Relaxed surfaces of Ni4Pb4TlBi8 (P21)

Miller indices refer to the conventional cell with roughly a = 10.3 Å, b = 12.1 Å, c = 8.1 Å, beta = 90.2°. A slab's termination, or an adsorbate's site, needn't be the most stable one. Unless it was free, the lattice is the bulk crystal's, which may come from another functional.

A (110) slab (32 Bi, 16 Ni, 16 Pb and 4 Tl atoms), relaxed in r2SCAN with the first 30 atoms held:
68
Lattice="8.1094 0 0 -0.1487 15.7106 0 0 0 29.6557" pbc="T T F"
Ni 2.92 0.532 11.418
Ni 6.985 0.507 11.407
Bi 4.959 2.307 11.529
Bi 6.894 6.196 11.577
Bi 0.89 2.282 11.677
Bi 2.873 6.329 11.814
Tl 6.977 11.704 12.037
Pb 2.831 11.379 12.26
Bi 4.79 14.585 12.294
Bi 0.769 14.795 12.467
Bi 0.804 8.78 12.847
Bi 4.929 8.782 12.821
Pb 6.681 0.982 14.117
Pb 3.205 1.092 14.113
Tl 0.686 6.07 14.695
Pb 0.831 3.013 14.961
Pb 4.832 5.793 14.975
Pb 6.832 10.9 14.998
Bi 6.773 14.002 16.301
Bi 2.704 14.151 16.302
Bi 6.799 7.956 16.523
Bi 2.793 7.967 16.57
Pb 4.458 11.393 17.04
Pb 0.982 11.37 17.147
Bi 2.734 4.78 17.431
Bi 6.859 4.754 17.429
Bi 4.87 0.946 17.568
Bi 0.864 0.99 17.587
Ni 0.743 6.574 17.644
Ni 4.798 6.558 17.655
Pb 6.964 4.484 7.245
Pb 0.739 15.183 7.296
Pb 4.798 15.193 7.292
Bi 6.923 7.518 8.616
Bi 2.843 7.799 8.581
Bi 2.922 1.557 8.819
Bi 6.974 1.562 8.756
Pb 4.636 4.97 9.313
Pb 1.104 4.952 9.371
Bi 6.847 14.023 9.633
Bi 2.738 14.049 9.678
Bi 0.89 10.202 9.803
Bi 4.838 10.189 9.825
Ni 4.958 0.124 9.922
Ni 0.883 0.152 9.934
Ni 0.835 7.475 10.398
Ni 4.879 7.484 10.366
Ni 6.926 8.902 11.026
Ni 2.855 8.861 11.08
Ni 0.686 13.932 18.088
Ni 4.74 13.931 18.072
Ni 2.706 15.323 18.73
Ni 6.782 15.359 18.716
Ni 2.768 6.994 19.104
Ni 6.843 6.991 19.091
Bi 0.754 8.782 19.344
Bi 4.807 8.779 19.324
Bi 6.762 12.678 19.343
Bi 2.71 12.802 19.616
Pb 2.833 2.106 19.928
Tl 6.941 2.327 20.117
Bi 4.809 5.523 20.15
Bi 0.753 5.548 20.225
Bi 4.765 15.249 20.501
Bi 0.676 15.14 20.557
Pb 2.758 7.717 21.699
Pb 6.845 7.667 21.716
Tl 0.347 10.914 21.85

A (110) slab (32 Bi, 16 Ni, 16 Pb and 4 Tl atoms), relaxed in r2SCAN with the first 30 atoms held:
68
Lattice="8.1094 0 0 -0.1487 15.7106 0 0 0 29.3425" pbc="T T F"
Ni 2.92 0.532 11.683
Ni 6.985 0.507 11.672
Bi 4.959 2.307 11.795
Bi 6.894 6.196 11.842
Bi 0.89 2.282 11.942
Bi 2.873 6.329 12.08
Tl 6.977 11.704 12.303
Pb 2.831 11.379 12.526
Bi 4.79 14.585 12.559
Bi 0.769 14.795 12.732
Bi 0.804 8.78 13.113
Bi 4.929 8.782 13.086
Pb 6.681 0.982 14.382
Pb 3.205 1.092 14.378
Tl 0.686 6.07 14.961
Pb 0.831 3.013 15.226
Pb 4.832 5.793 15.24
Pb 6.832 10.9 15.263
Bi 6.773 14.002 16.567
Bi 2.704 14.151 16.568
Bi 2.793 7.967 16.835
Bi 6.799 7.956 16.789
Pb 4.458 11.393 17.305
Pb 0.982 11.37 17.413
Bi 2.734 4.78 17.697
Bi 6.859 4.754 17.694
Bi 4.87 0.946 17.834
Bi 0.864 0.99 17.853
Ni 0.743 6.574 17.91
Ni 4.798 6.558 17.921
Tl 0.783 15.553 7.159
Pb 6.953 4.426 7.524
Pb 4.804 15.218 7.533
Pb 0.727 12.501 7.754
Bi 2.85 7.766 8.844
Bi 6.92 7.491 8.873
Bi 2.933 1.564 9.125
Bi 6.97 1.566 9.058
Pb 1.108 4.93 9.629
Pb 4.62 4.971 9.568
Bi 6.867 13.982 9.846
Bi 2.71 14.012 9.871
Bi 0.867 10.237 10.098
Bi 4.849 10.188 10.08
Ni 0.882 0.118 10.187
Ni 4.961 0.111 10.183
Ni 4.877 7.486 10.625
Ni 0.835 7.461 10.658
Ni 2.854 8.871 11.319
Ni 6.921 8.899 11.282
Ni 0.686 13.943 18.336
Ni 4.741 13.944 18.32
Ni 2.71 15.331 18.983
Ni 6.781 15.366 18.976
Ni 2.769 6.977 19.365
Ni 6.835 6.969 19.351
Bi 4.803 8.757 19.595
Bi 6.758 12.693 19.596
Bi 0.744 8.753 19.667
Bi 2.72 12.823 19.867
Pb 2.82 2.099 20.198
Tl 6.947 2.321 20.388
Bi 4.807 5.477 20.412
Bi 0.748 5.523 20.467
Bi 0.684 15.149 20.815
Bi 4.763 15.236 20.761
Pb 2.798 7.639 21.97
Pb 6.799 7.61 21.971

A (010) slab (16 Bi, 8 Ni, 8 Pb and 2 Tl atoms), relaxed in r2SCAN with the first 13 atoms held:
34
Lattice="8.1094 0 0 -0.1487 10.075 0 0 0 24.7433" pbc="T T F"
Pb 0.98 2.494 10.02
Bi 2.882 5.523 10.248
Bi 7.007 5.504 10.267
Pb 6.83 0.544 11.038
Pb 3.354 0.612 10.951
Bi 0.918 8.136 11.436
Bi 4.939 7.869 11.486
Bi 1.013 3.212 13.257
Bi 5.019 3.17 13.278
Tl 7.126 5.824 13.532
Pb 2.98 5.787 13.924
Bi 3.002 0.591 14.389
Bi 7.071 0.495 14.503
Bi 6.935 7.014 7.239
Bi 2.961 7.02 7.252
Tl 0.88 4.379 7.468
Pb 4.942 4.442 7.88
Bi 4.968 9.482 8.318
Bi 0.885 9.56 8.503
Ni 0.889 6.855 9.037
Ni 4.955 6.866 9.077
Ni 6.98 8.248 9.707
Ni 2.927 8.274 9.689
Ni 3.006 3.269 15.014
Ni 7.077 3.291 15
Ni 0.973 1.883 15.64
Ni 5.05 1.863 15.635
Pb 6.97 7.516 16.072
Bi 5.08 4.568 16.277
Bi 0.959 4.555 16.389
Pb 4.661 9.59 16.932
Pb 1.09 9.621 16.971
Bi 7.065 2.042 17.438
Bi 3.006 2.277 17.488

A (120) slab (32 Bi, 16 Ni, 16 Pb and 4 Tl atoms), relaxed in r2SCAN with the first 30 atoms held:
68
Lattice="8.1094 0 0 -0.2975 23.4806 0 0 0 27.3399" pbc="T T F"
Bi 6.773 18.226 11.307
Bi 2.704 18.368 11.259
Bi 0.716 21.198 11.634
Bi 4.722 21.151 11.63
Tl 0.686 10.208 12.402
Bi 4.939 2.623 12.504
Bi 0.918 2.878 12.598
Pb 4.832 10.039 12.758
Pb 4.458 16.006 12.864
Pb 0.982 16.02 12.973
Ni 0.678 18.771 13.018
Ni 4.743 18.756 12.995
Ni 2.716 20.299 13.191
Ni 6.771 20.307 13.174
Tl 6.828 23.299 13.21
Pb 6.681 5.213 13.531
Pb 3.205 5.316 13.492
Bi 2.793 12.616 13.548
Bi 6.799 12.591 13.508
Pb 2.682 23.066 13.528
Pb 0.831 7.409 13.659
Bi 6.745 17.946 14.589
Bi 2.725 18.15 14.77
Bi 0.656 20.805 14.938
Bi 4.781 20.798 14.912
Ni 4.798 11.644 15.037
Ni 0.743 11.655 15.021
Bi 2.734 9.891 15.41
Bi 6.859 9.866 15.417
Bi 4.81 14.259 15.825
Tl 0.917 1.9 7.122
Pb 4.897 1.712 7.507
Bi 6.966 4.142 8.406
Bi 2.944 4.178 8.423
Pb 0.696 22.666 8.618
Ni 0.904 3.017 9.856
Ni 4.945 2.988 9.863
Bi 7.016 1.217 10.078
Bi 2.899 1.213 10.167
Bi 4.973 5.603 10.651
Bi 0.883 5.599 10.828
Ni 6.984 3.825 11.148
Ni 2.924 3.869 11.155
Pb 6.829 14.815 11.181
Bi 0.754 14.309 15.955
Ni 6.841 12.531 16.231
Ni 2.77 12.52 16.262
Pb 6.657 23.359 16.301
Bi 6.911 3.257 16.437
Bi 2.843 3.448 16.403
Bi 0.777 6.43 16.762
Bi 4.892 6.406 16.752
Bi 4.823 11.487 17.743
Bi 0.739 11.563 17.795
Pb 1.051 1.281 18.108
Pb 4.664 1.272 18.067
Ni 0.805 3.993 18.083
Ni 4.885 3.993 18.062
Ni 2.831 5.495 18.207
Ni 6.904 5.531 18.269
Pb 2.816 14.027 18.488
Pb 6.798 14.004 18.498
Pb 2.787 8.215 18.583
Tl 6.941 8.501 18.79
Bi 6.893 3.224 19.721
Bi 2.853 3.427 19.889
Bi 4.865 5.98 19.974
Bi 0.832 5.902 20.072

A (100) slab (32 Bi, 16 Ni, 16 Pb and 4 Tl atoms), relaxed in r2SCAN:
68
Lattice="8.1094 0 0 0 12.0547 0 0 0 35.8331" pbc="T T F"
Pb 4.84 10.947 7.373
Pb 0.787 10.955 7.375
Bi 2.826 1.209 8.634
Bi 6.875 1.181 8.598
Bi 6.873 10.14 9.817
Bi 2.822 10.13 9.857
Ni 0.787 11.928 9.882
Ni 4.852 11.936 9.868
Pb 0.981 5.458 10.624
Bi 0.839 2.23 11.24
Bi 4.788 2.272 11.151
Ni 2.827 0.405 11.282
Ni 6.856 0.469 11.271
Pb 4.838 7.62 12.1
Tl 0.781 8.067 12.089
Bi 4.861 11.15 12.494
Bi 0.753 11.262 12.571
Bi 6.956 5.167 13.205
Bi 2.778 5.104 13.288
Tl 6.831 1.916 13.745
Pb 2.904 1.486 13.812
Ni 0.797 6.396 14.618
Ni 4.851 6.361 14.55
Bi 2.833 8.178 14.716
Bi 6.864 8.186 14.671
Pb 6.738 11.44 15.445
Bi 4.859 3.933 15.763
Bi 0.805 3.986 15.914
Ni 2.814 5.782 16.03
Ni 6.889 5.756 15.998
Bi 4.867 7.061 17.226
Bi 0.783 6.934 17.38
Pb 0.946 10.44 17.403
Pb 4.37 10.52 17.377
Pb 6.569 4.413 18.431
Bi 6.732 0.907 18.453
Pb 3.144 4.492 18.456
Bi 2.647 1.034 18.607
Ni 0.626 11.783 19.835
Ni 4.7 11.809 19.803
Bi 6.71 10.013 19.92
Bi 2.655 9.96 20.07
Pb 0.776 5.412 20.388
Bi 4.681 2.151 21.117
Ni 6.717 0.369 21.215
Bi 0.651 2.159 21.162
Ni 2.663 0.334 21.283
Pb 4.61 7.513 22.021
Tl 0.684 7.944 22.088
Bi 4.736 11.131 22.545
Bi 0.559 11.195 22.628
Bi 2.654 5.122 23.34
Bi 6.761 5.235 23.262
Pb 2.677 1.593 23.733
Tl 6.733 2.04 23.744
Ni 4.688 6.433 24.551
Ni 0.659 6.496 24.562
Bi 6.675 8.258 24.593
Bi 2.726 8.299 24.682
Pb 6.533 11.486 25.209
Bi 0.642 4.113 26.016
Bi 4.692 4.103 25.976
Ni 2.663 5.908 25.965
Ni 6.728 5.901 25.951
Bi 0.64 7.209 27.236
Bi 4.689 7.236 27.199
Pb 2.674 4.919 28.46
Pb 6.728 4.927 28.458

A (010) slab (16 Bi, 8 Ni, 8 Pb and 2 Tl atoms), relaxed in r2SCAN with the first 17 atoms held:
34
Lattice="8.1094 0 0 -0.1487 10.075 0 0 0 24.7433" pbc="T T F"
Bi 2.961 7.02 6.002
Bi 6.935 7.014 5.989
Tl 0.88 4.379 6.218
Pb 4.942 4.442 6.63
Bi 4.968 9.482 7.068
Bi 0.885 9.56 7.253
Ni 0.889 6.855 7.787
Ni 4.955 6.866 7.827
Ni 2.927 8.274 8.439
Ni 6.98 8.248 8.457
Pb 0.98 2.494 8.77
Bi 2.882 5.523 8.998
Bi 7.007 5.504 9.017
Pb 3.354 0.612 9.701
Pb 6.83 0.544 9.788
Bi 4.939 7.869 10.236
Bi 0.918 8.136 10.186
Bi 5.019 3.242 11.992
Bi 0.97 3.251 11.979
Tl 7.117 5.879 12.409
Pb 2.937 5.785 12.672
Bi 2.995 0.532 13.18
Bi 7.063 0.374 13.32
Ni 2.989 3.234 13.717
Ni 7.059 3.271 13.734
Ni 5.044 1.838 14.344
Ni 0.953 1.856 14.36
Bi 5.049 4.54 15.009
Pb 6.953 7.5 14.999
Bi 0.948 4.527 15.129
Pb 4.646 9.598 15.733
Pb 1.082 9.623 15.765
Bi 7.049 2.042 16.17
Bi 2.993 2.283 16.212

A (010) slab with H added as an adsorbate (16 Bi, 1 H, 8 Ni, 8 Pb and 2 Tl atoms), relaxed in r2SCAN with the first 17 atoms held:
35
Lattice="8.1094 0 0 -0.1487 10.075 0 0 0 24.7433" pbc="T T F"
Bi 3.006 2.277 6.006
Bi 7.065 2.042 6.055
Pb 1.09 9.621 6.522
Pb 4.661 9.59 6.561
Bi 0.959 4.555 7.104
Bi 5.08 4.568 7.217
Pb 6.97 7.516 7.421
Ni 0.973 1.883 7.853
Ni 5.05 1.863 7.858
Ni 3.006 3.269 8.48
Ni 7.077 3.291 8.493
Bi 7.071 0.495 8.99
Bi 3.002 0.591 9.104
Pb 2.98 5.787 9.57
Tl 7.126 5.824 9.961
Bi 1.013 3.212 10.236
Bi 5.019 3.17 10.215
Bi 4.96 7.938 12
Bi 0.886 8.145 12.09
Pb 3.356 0.617 12.572
Pb 6.948 0.595 12.575
Bi 2.937 5.585 13.137
Bi 6.942 5.51 13.344
Pb 1.136 2.645 13.554
Ni 2.9 8.295 13.834
Ni 6.987 8.262 13.851
Ni 4.902 6.934 14.45
Ni 0.905 6.804 14.559
Bi 0.88 9.613 15.031
Bi 4.966 9.563 15.19
H 1.376 5.794 15.578
Pb 4.786 4.528 15.685
Tl 0.052 3.978 16.232
Bi 6.865 7.083 16.29
Bi 3.014 7.204 16.324

A (010) slab with H added as an adsorbate (16 Bi, 1 H, 8 Ni, 8 Pb and 2 Tl atoms), relaxed in r2SCAN with the first 17 atoms held:
35
Lattice="8.1094 0 0 -0.1487 10.075 0 0 0 24.7433" pbc="T T F"
Bi 2.961 7.02 6.002
Bi 6.935 7.014 5.989
Tl 0.88 4.379 6.218
Pb 4.942 4.442 6.63
Bi 4.968 9.482 7.068
Bi 0.885 9.56 7.253
Ni 0.889 6.855 7.787
Ni 4.955 6.866 7.827
Ni 2.927 8.274 8.439
Ni 6.98 8.248 8.457
Pb 0.98 2.494 8.77
Bi 2.882 5.523 8.998
Bi 7.007 5.504 9.017
Pb 3.354 0.612 9.701
Pb 6.83 0.544 9.788
Bi 4.939 7.869 10.236
Bi 0.918 8.136 10.186
Bi 4.976 3.243 12.015
Bi 0.978 3.26 11.994
Tl 7.122 5.865 12.353
Pb 2.937 5.819 12.687
Bi 7.049 0.526 13.343
Bi 2.965 0.567 13.273
Ni 2.967 3.251 13.749
Ni 7.032 3.307 13.732
Ni 0.923 1.934 14.415
Ni 5.012 1.867 14.437
H 5.083 8.147 14.444
Pb 6.911 7.514 14.925
Bi 5.021 4.604 14.974
Bi 0.939 4.581 15.131
Pb 4.513 9.669 15.893
Pb 0.972 9.752 15.877
Bi 7.017 2.159 16.222
Bi 2.915 2.441 16.288

A (010) slab (16 Bi, 8 Ni, 8 Pb and 2 Tl atoms), relaxed in r2SCAN with the first 17 atoms held:
34
Lattice="8.1094 0 0 -0.1487 10.075 0 0 0 24.7433" pbc="T T F"
Bi 3.006 2.277 6.006
Bi 7.065 2.042 6.055
Pb 1.09 9.621 6.522
Pb 4.661 9.59 6.561
Bi 0.959 4.555 7.104
Bi 5.08 4.568 7.217
Pb 6.97 7.516 7.421
Ni 0.973 1.883 7.853
Ni 5.05 1.863 7.858
Ni 3.006 3.269 8.48
Ni 7.077 3.291 8.493
Bi 7.071 0.495 8.99
Bi 3.002 0.591 9.104
Pb 2.98 5.787 9.57
Tl 7.126 5.824 9.961
Bi 1.013 3.212 10.236
Bi 5.019 3.17 10.215
Bi 4.959 7.854 11.981
Bi 0.92 8.136 12.062
Pb 6.861 0.541 12.525
Pb 3.399 0.587 12.581
Bi 2.915 5.497 13.297
Bi 7.023 5.467 13.364
Pb 1.048 2.502 13.514
Ni 6.993 8.235 13.803
Ni 2.944 8.258 13.802
Ni 4.966 6.878 14.431
Ni 0.919 6.855 14.476
Bi 0.903 9.559 14.999
Bi 4.983 9.475 15.198
Pb 4.926 4.459 15.705
Tl 0.945 4.366 16.104
Bi 2.979 7.037 16.27
Bi 6.959 7.005 16.275
